Relaxed structures: Pm-3m KMgF3(100) on Fm-3m CsH(100)

5 cells of KMgF3(100) on 4 of CsH(100), with [02-1] along [011]; the film is strained by +1.1% and +1.1% in the plane and −0.4% along its normal. The learned potential PET-MAD placed the film on the substrate, for up to three pairs of terminations. DFT then relaxed up to 6 Å on each side of the interface, with the rest of the substrate held and the rest of the film rigid, and the same atoms of each slab alone.

The interface (24 Cs, 75 F, 24 H, 25 K and 25 Mg atoms), relaxed in r2SCAN+rVV10:
173
Lattice="8.9303 0 0 0 8.9303 0 0 0 50.4" pbc="T T F"
Cs 2.232 2.231 7.358
Cs 6.698 2.231 7.358
H 4.46 4.459 7.423
H 8.925 4.459 7.423
Cs 2.232 6.696 7.358
Cs 6.698 6.696 7.358
H 4.46 8.924 7.423
H 8.925 8.924 7.423
Cs 0.012 0.009 10.513
Cs 4.477 0.009 10.513
H 2.224 2.231 10.499
H 6.69 2.231 10.499
Cs 0.012 4.474 10.513
Cs 4.477 4.474 10.513
H 2.224 6.696 10.499
H 6.69 6.696 10.499
H 0 0 13.678
H 4.465 0 13.678
Cs 2.233 2.233 13.678
Cs 6.698 2.233 13.678
H 0 4.465 13.678
H 4.465 4.465 13.678
Cs 2.233 6.698 13.678
Cs 6.698 6.698 13.678
Cs 0 0 16.836
Cs 4.465 0 16.836
H 2.233 2.233 16.836
H 6.698 2.233 16.836
Cs 0 4.465 16.836
Cs 4.465 4.465 16.836
H 2.233 6.698 16.836
H 6.698 6.698 16.836
Cs 6.736 6.496 19.707
Cs 2.23 2.252 19.767
Cs 2.204 6.663 19.933
H 0.1 4.447 19.962
H 4.409 4.497 19.978
H 0.095 8.786 20.032
H 4.558 8.693 20.47
Cs 6.508 2.412 21.698
Cs 2.774 0.477 23.031
Cs 0.978 4.06 23.003
Cs 4.552 5.781 22.953
Cs 8.151 7.697 22.984
H 0.029 1.418 23.33
H 3.797 3.108 23.287
H 7.206 4.916 23.289
H 1.867 6.752 23.308
Mg 3.722 3.135 25.245
Mg 7.225 4.925 25.245
F 6.309 6.795 25.192
F 3.725 7.649 25.227
F 7.195 0.434 25.273
F 4.579 1.299 25.279
Mg 0.056 1.401 25.258
F 1.904 2.254 25.293
F 2.791 4.948 25.284
F 0.081 5.865 25.294
Mg 1.884 6.731 25.269
F 0.987 8.525 25.299
F 8.157 3.186 25.379
F 5.441 4.095 25.367
Mg 5.464 8.528 25.506
K 1.002 4.049 27.239
K 2.732 0.503 27.278
F 0.075 1.348 27.258
K 6.365 2.313 27.258
F 3.679 3.122 27.254
F 7.225 5.015 27.255
K 4.553 5.795 27.281
F 1.922 6.747 27.252
K 8.173 7.611 27.278
F 5.454 8.486 27.366
Mg 0.091 1.374 29.243
F 1.879 2.263 29.239
Mg 3.671 3.15 29.241
F 8.136 3.166 29.228
F 5.459 4.05 29.238
F 2.782 4.939 29.234
Mg 7.246 4.954 29.241
F 0.109 5.839 29.236
Mg 1.893 6.729 29.246
F 0.992 8.515 29.241
F 7.242 0.483 29.262
F 4.561 1.369 29.26
F 6.354 6.731 29.278
F 3.669 7.62 29.267
Mg 5.457 8.515 29.297
K 2.779 0.479 31.226
F 0.1 1.372 31.226
K 6.351 2.265 31.226
F 3.672 3.158 31.226
K 0.993 4.051 31.226
F 7.244 4.944 31.226
K 4.565 5.837 31.226
F 1.886 6.73 31.226
K 8.137 7.623 31.226
F 5.458 8.516 31.226
F 7.244 0.479 33.193
Mg 0.1 1.372 33.193
F 4.565 1.372 33.193
F 1.886 2.265 33.193
Mg 3.672 3.158 33.193
F 8.137 3.158 33.193
F 5.458 4.051 33.193
F 2.779 4.944 33.193
Mg 7.244 4.944 33.193
F 0.1 5.837 33.193
Mg 1.886 6.73 33.193
F 6.351 6.73 33.193
F 3.672 7.623 33.193
F 0.993 8.516 33.193
Mg 5.458 8.516 33.193
K 2.779 0.479 35.161
F 0.1 1.372 35.161
K 6.351 2.265 35.161
F 3.672 3.158 35.161
K 0.993 4.051 35.161
F 7.244 4.944 35.161
K 4.565 5.837 35.161
F 1.886 6.73 35.161
K 8.137 7.623 35.161
F 5.458 8.516 35.161
F 7.244 0.479 37.128
Mg 0.1 1.372 37.128
F 4.565 1.372 37.128
F 1.886 2.265 37.128
Mg 3.672 3.158 37.128
F 8.137 3.158 37.128
F 5.458 4.051 37.128
F 2.779 4.944 37.128
Mg 7.244 4.944 37.128
F 0.1 5.837 37.128
Mg 1.886 6.73 37.128
F 6.351 6.73 37.128
F 3.672 7.623 37.128
F 0.993 8.516 37.128
Mg 5.458 8.516 37.128
K 2.777 0.476 39.088
F 0.099 1.372 39.103
K 6.349 2.262 39.088
F 3.671 3.158 39.103
K 0.991 4.048 39.088
F 7.243 4.944 39.103
K 4.563 5.834 39.088
F 1.885 6.731 39.103
K 8.136 7.62 39.088
F 5.457 8.517 39.103
F 7.243 0.478 41.066
Mg 0.097 1.372 41.085
F 4.565 1.372 41.067
F 1.885 2.264 41.066
Mg 3.669 3.158 41.085
F 8.137 3.158 41.067
F 5.457 4.05 41.066
F 2.779 4.944 41.067
Mg 7.241 4.944 41.085
F 0.099 5.836 41.066
Mg 1.883 6.73 41.085
F 6.351 6.731 41.067
F 3.671 7.622 41.066
F 0.993 8.517 41.067
Mg 5.455 8.516 41.085
K 2.78 0.479 42.962
K 6.352 2.265 42.962
K 0.994 4.051 42.962
K 4.566 5.837 42.962
K 8.138 7.623 42.962
F 0.096 1.373 43.051
F 3.669 3.159 43.051
F 7.241 4.945 43.051
F 1.883 6.731 43.051
F 5.455 8.517 43.051

The strained slab of Pm-3m KMgF3(100) alone (75 F, 25 K and 25 Mg atoms), relaxed in r2SCAN+rVV10:
125
Lattice="8.9303 0 0 0 8.9303 0 0 0 32" pbc="T T F"
F 7.246 0.472 7.1
F 4.565 1.363 7.098
F 1.887 2.256 7.101
F 8.137 3.148 7.1
F 5.46 4.042 7.1
F 2.78 4.934 7.096
F 0.101 5.828 7.101
F 6.35 6.721 7.096
F 3.673 7.615 7.1
F 0.993 8.505 7.099
Mg 0.103 1.362 7.209
Mg 3.674 3.15 7.209
Mg 7.245 4.937 7.209
Mg 1.888 6.72 7.209
Mg 5.46 8.507 7.207
K 2.784 0.469 9.079
F 0.101 1.361 9.139
K 6.35 2.253 9.074
F 3.674 3.149 9.139
K 0.996 4.043 9.08
F 7.242 4.939 9.139
K 4.569 5.83 9.08
F 1.888 6.723 9.138
K 8.141 7.618 9.078
F 5.457 8.507 9.137
F 7.244 0.47 11.102
Mg 0.101 1.364 11.111
F 4.566 1.362 11.101
F 1.887 2.256 11.103
Mg 3.674 3.149 11.111
F 8.136 3.148 11.101
F 5.459 4.043 11.103
F 2.779 4.934 11.102
Mg 7.245 4.935 11.111
F 0.101 5.827 11.102
Mg 1.887 6.721 11.11
F 6.352 6.722 11.103
F 3.674 7.614 11.102
F 0.993 8.507 11.103
Mg 5.46 8.507 11.112
K 2.781 0.47 13.079
F 0.102 1.363 13.079
K 6.353 2.256 13.079
F 3.674 3.149 13.079
K 0.995 4.042 13.079
F 7.246 4.935 13.079
K 4.567 5.828 13.079
F 1.888 6.721 13.079
K 8.139 7.614 13.079
F 5.46 8.507 13.079
F 7.246 0.47 15.046
Mg 0.102 1.363 15.046
F 4.567 1.363 15.046
F 1.888 2.256 15.046
Mg 3.674 3.149 15.046
F 8.139 3.149 15.046
F 5.46 4.042 15.046
F 2.781 4.935 15.046
Mg 7.246 4.935 15.046
F 0.102 5.828 15.046
Mg 1.888 6.721 15.046
F 6.353 6.721 15.046
F 3.674 7.614 15.046
F 0.995 8.507 15.046
Mg 5.46 8.507 15.046
K 2.781 0.47 17.014
F 0.102 1.363 17.014
K 6.353 2.256 17.014
F 3.674 3.149 17.014
K 0.995 4.042 17.014
F 7.246 4.935 17.014
K 4.567 5.828 17.014
F 1.888 6.721 17.014
K 8.139 7.614 17.014
F 5.46 8.507 17.014
F 7.246 0.47 18.981
Mg 0.102 1.363 18.981
F 4.567 1.363 18.981
F 1.888 2.256 18.981
Mg 3.674 3.149 18.981
F 8.139 3.149 18.981
F 5.46 4.042 18.981
F 2.781 4.935 18.981
Mg 7.246 4.935 18.981
F 0.102 5.828 18.981
Mg 1.888 6.721 18.981
F 6.353 6.721 18.981
F 3.674 7.614 18.981
F 0.995 8.507 18.981
Mg 5.46 8.507 18.981
K 2.78 0.467 20.941
K 6.352 2.253 20.941
K 0.994 4.039 20.941
K 4.566 5.825 20.941
K 8.138 7.612 20.941
F 0.101 1.363 20.956
F 3.673 3.149 20.956
F 7.245 4.936 20.956
F 1.887 6.721 20.956
F 5.459 8.508 20.956
F 7.246 0.469 22.92
Mg 0.1 1.363 22.938
F 4.567 1.363 22.92
F 1.888 2.255 22.92
Mg 3.672 3.149 22.938
F 8.139 3.149 22.92
F 5.46 4.041 22.92
F 2.781 4.936 22.92
Mg 7.244 4.935 22.938
F 0.102 5.827 22.92
Mg 1.886 6.721 22.938
F 6.353 6.722 22.92
F 3.674 7.613 22.92
F 0.995 8.508 22.92
Mg 5.458 8.507 22.938
K 2.783 0.47 24.816
K 6.355 2.256 24.816
K 0.997 4.042 24.816
K 4.569 5.828 24.816
K 8.141 7.614 24.816
F 0.099 1.364 24.904
F 3.671 3.15 24.904
F 7.243 4.936 24.904
F 1.885 6.722 24.904
F 5.457 8.508 24.904

The interface (24 Cs, 75 F, 24 H, 25 K and 25 Mg atoms), relaxed in r2SCAN+rVV10:
173
Lattice="8.9303 0 0 0 8.9303 0 0 0 50.4" pbc="T T F"
Cs 2.232 2.231 6.922
Cs 6.698 2.231 6.922
Cs 2.232 6.696 6.922
Cs 6.698 6.696 6.922
H 4.46 4.459 6.987
H 8.925 4.459 6.987
H 4.46 8.924 6.987
H 8.925 8.924 6.987
Cs 0.012 0.009 10.077
Cs 4.477 0.009 10.077
H 2.224 2.231 10.063
H 6.69 2.231 10.063
Cs 0.012 4.474 10.077
Cs 4.477 4.474 10.077
H 2.224 6.696 10.063
H 6.69 6.696 10.063
H 0 0 13.243
H 4.465 0 13.243
Cs 2.233 2.233 13.243
Cs 6.698 2.233 13.243
H 0 4.465 13.243
H 4.465 4.465 13.243
Cs 2.233 6.698 13.243
Cs 6.698 6.698 13.243
Cs 0 0 16.4
Cs 4.465 0 16.4
H 2.233 2.233 16.4
H 6.698 2.233 16.4
Cs 0 4.465 16.4
Cs 4.465 4.465 16.4
H 2.233 6.698 16.4
H 6.698 6.698 16.4
Cs 6.706 6.689 19.498
H 0.034 0.002 19.58
H 4.455 0.01 19.569
Cs 2.244 2.221 19.552
Cs 6.7 2.216 19.572
H 0.014 4.422 19.57
H 4.448 4.442 19.571
Cs 2.239 6.684 19.568
H 6.721 6.712 22.481
Cs 4.595 0.143 22.712
Cs 8.831 4.291 22.691
Cs 4.331 4.565 22.713
Cs 0.196 8.809 22.725
H 2.253 2.218 22.78
H 6.689 2.244 22.765
H 2.247 6.669 22.76
F 4.914 1.15 25.669
K 2.267 2.139 25.668
F 8.561 3.096 25.669
F 3.24 4.778 25.667
F 6.74 6.579 25.73
F 1.293 8.421 25.67
K 7.538 0.36 25.81
K 5.936 3.857 25.784
K 0.525 5.788 25.803
K 4.022 7.398 25.793
Mg 4.927 1.216 27.641
F 6.736 2.121 27.644
Mg 8.544 3.032 27.64
Mg 3.181 4.785 27.639
F 2.272 6.593 27.645
Mg 1.363 8.4 27.641
F 3.148 0.329 27.662
F 0.473 1.248 27.665
F 4.068 3.002 27.658
F 1.395 3.923 27.662
F 7.643 4.804 27.694
F 4.954 5.682 27.692
Mg 6.735 6.584 27.665
F 8.518 7.496 27.694
F 5.828 8.369 27.692
K 7.628 0.343 29.645
F 4.947 1.233 29.628
K 2.272 2.126 29.638
F 8.526 3.016 29.628
K 5.847 3.903 29.641
F 3.163 4.801 29.628
K 0.493 5.699 29.644
F 6.736 6.588 29.64
K 4.052 7.479 29.644
F 1.379 8.379 29.629
F 3.165 0.338 31.606
F 0.486 1.231 31.606
Mg 4.951 1.231 31.606
F 6.737 2.124 31.606
F 4.058 3.017 31.606
Mg 8.523 3.017 31.606
F 1.379 3.91 31.606
Mg 3.165 4.803 31.606
F 7.63 4.803 31.606
F 4.951 5.696 31.606
F 2.272 6.589 31.606
Mg 6.737 6.589 31.606
F 8.523 7.482 31.606
Mg 1.379 8.375 31.606
F 5.844 8.375 31.606
K 7.63 0.338 33.573
F 4.951 1.231 33.573
K 2.272 2.124 33.573
F 8.523 3.017 33.573
K 5.844 3.91 33.573
F 3.165 4.803 33.573
K 0.486 5.696 33.573
F 6.737 6.589 33.573
K 4.058 7.482 33.573
F 1.379 8.375 33.573
F 3.165 0.338 35.541
F 0.486 1.231 35.541
Mg 4.951 1.231 35.541
F 6.737 2.124 35.541
F 4.058 3.017 35.541
Mg 8.523 3.017 35.541
F 1.379 3.91 35.541
Mg 3.165 4.803 35.541
F 7.63 4.803 35.541
F 4.951 5.696 35.541
F 2.272 6.589 35.541
Mg 6.737 6.589 35.541
F 8.523 7.482 35.541
Mg 1.379 8.375 35.541
F 5.844 8.375 35.541
K 7.63 0.338 37.508
F 4.951 1.231 37.508
K 2.272 2.124 37.508
F 8.523 3.017 37.508
K 5.844 3.91 37.508
F 3.165 4.803 37.508
K 0.486 5.696 37.508
F 6.737 6.589 37.508
K 4.058 7.482 37.508
F 1.379 8.375 37.508
F 3.163 0.338 39.485
F 0.482 1.229 39.485
Mg 4.952 1.231 39.477
F 6.736 2.124 39.485
F 4.054 3.015 39.485
Mg 8.524 3.017 39.477
F 1.377 3.91 39.485
Mg 3.166 4.803 39.477
F 7.626 4.801 39.485
F 4.949 5.696 39.485
F 2.268 6.587 39.485
Mg 6.738 6.589 39.477
F 8.522 7.482 39.485
Mg 1.38 8.376 39.477
F 5.84 8.373 39.485
F 4.95 1.231 41.446
F 8.522 3.017 41.446
F 3.164 4.803 41.446
F 6.736 6.589 41.446
F 1.378 8.375 41.446
K 7.628 0.337 41.503
K 2.27 2.123 41.503
K 5.842 3.909 41.503
K 0.484 5.695 41.503
K 4.056 7.481 41.503
Mg 4.948 1.231 43.377
Mg 8.52 3.017 43.377
Mg 3.162 4.803 43.377
Mg 6.734 6.589 43.377
Mg 1.376 8.375 43.377
F 3.162 0.339 43.482
F 0.479 1.229 43.484
F 6.734 2.125 43.482
F 4.051 3.015 43.484
F 1.376 3.911 43.482
F 7.623 4.801 43.484
F 4.948 5.697 43.482
F 2.265 6.587 43.484
F 8.521 7.483 43.482
F 5.837 8.373 43.484

The strained slab of Pm-3m KMgF3(100) alone (75 F, 25 K and 25 Mg atoms), relaxed in r2SCAN+rVV10:
125
Lattice="8.9303 0 0 0 8.9303 0 0 0 32" pbc="T T F"
F 4.951 1.23 7.102
F 8.523 3.016 7.102
F 3.165 4.802 7.102
F 6.737 6.588 7.102
F 1.379 8.374 7.102
K 7.632 0.337 7.19
K 2.274 2.123 7.19
K 5.846 3.909 7.19
K 0.488 5.695 7.19
K 4.06 7.481 7.19
F 3.166 0.337 9.088
F 0.486 1.23 9.087
Mg 4.952 1.23 9.062
F 6.738 2.123 9.088
F 4.059 3.016 9.087
Mg 8.524 3.016 9.062
F 1.38 3.909 9.088
Mg 3.166 4.802 9.062
F 7.631 4.802 9.087
F 4.952 5.695 9.088
F 2.273 6.588 9.087
Mg 6.738 6.588 9.062
F 8.524 7.481 9.088
Mg 1.38 8.374 9.062
F 5.845 8.374 9.087
F 4.952 1.23 11.049
F 8.524 3.016 11.049
F 3.166 4.802 11.049
F 6.738 6.588 11.049
F 1.38 8.374 11.049
K 7.633 0.337 11.062
K 2.275 2.123 11.062
K 5.847 3.909 11.062
K 0.488 5.695 11.062
K 4.061 7.481 11.062
F 3.167 0.337 13.024
F 0.488 1.23 13.024
Mg 4.953 1.23 13.024
F 6.739 2.123 13.024
F 4.06 3.016 13.024
Mg 8.525 3.016 13.024
F 1.381 3.909 13.024
Mg 3.167 4.802 13.024
F 7.632 4.802 13.024
F 4.953 5.695 13.024
F 2.274 6.588 13.024
Mg 6.739 6.588 13.024
F 8.525 7.481 13.024
Mg 1.381 8.374 13.024
F 5.846 8.374 13.024
K 7.632 0.337 14.991
F 4.953 1.23 14.991
K 2.274 2.123 14.991
F 8.525 3.016 14.991
K 5.846 3.909 14.991
F 3.167 4.802 14.991
K 0.488 5.695 14.991
F 6.739 6.588 14.991
K 4.06 7.481 14.991
F 1.381 8.374 14.991
F 3.167 0.337 16.958
F 0.488 1.23 16.958
Mg 4.953 1.23 16.958
F 6.739 2.123 16.958
F 4.06 3.016 16.958
Mg 8.525 3.016 16.958
F 1.381 3.909 16.958
Mg 3.167 4.802 16.958
F 7.632 4.802 16.958
F 4.953 5.695 16.958
F 2.274 6.588 16.958
Mg 6.739 6.588 16.958
F 8.525 7.481 16.958
Mg 1.381 8.374 16.958
F 5.846 8.374 16.958
K 7.632 0.337 18.926
F 4.953 1.23 18.926
K 2.274 2.123 18.926
F 8.525 3.016 18.926
K 5.846 3.909 18.926
F 3.167 4.802 18.926
K 0.488 5.695 18.926
F 6.739 6.588 18.926
K 4.06 7.481 18.926
F 1.381 8.374 18.926
F 3.165 0.337 20.902
F 0.484 1.228 20.903
Mg 4.954 1.23 20.894
F 6.737 2.123 20.902
F 4.056 3.014 20.903
Mg 8.526 3.016 20.894
F 1.379 3.909 20.902
Mg 3.168 4.802 20.894
F 7.628 4.8 20.903
F 4.951 5.695 20.902
F 2.27 6.586 20.903
Mg 6.74 6.588 20.894
F 8.523 7.481 20.902
Mg 1.382 8.374 20.894
F 5.842 8.372 20.903
K 7.63 0.336 22.92
F 4.952 1.23 22.863
K 2.272 2.122 22.92
F 8.524 3.016 22.863
K 5.844 3.908 22.92
F 3.166 4.802 22.863
K 0.486 5.694 22.92
F 6.738 6.588 22.863
K 4.058 7.48 22.92
F 1.38 8.374 22.863
Mg 4.95 1.23 24.794
Mg 8.522 3.016 24.794
Mg 3.164 4.802 24.794
Mg 6.736 6.588 24.794
Mg 1.378 8.374 24.794
F 3.164 0.338 24.899
F 0.481 1.228 24.901
F 6.736 2.124 24.899
F 4.053 3.014 24.901
F 1.378 3.91 24.899
F 7.625 4.8 24.901
F 4.95 5.696 24.899
F 2.267 6.586 24.901
F 8.522 7.482 24.899
F 5.839 8.372 24.901
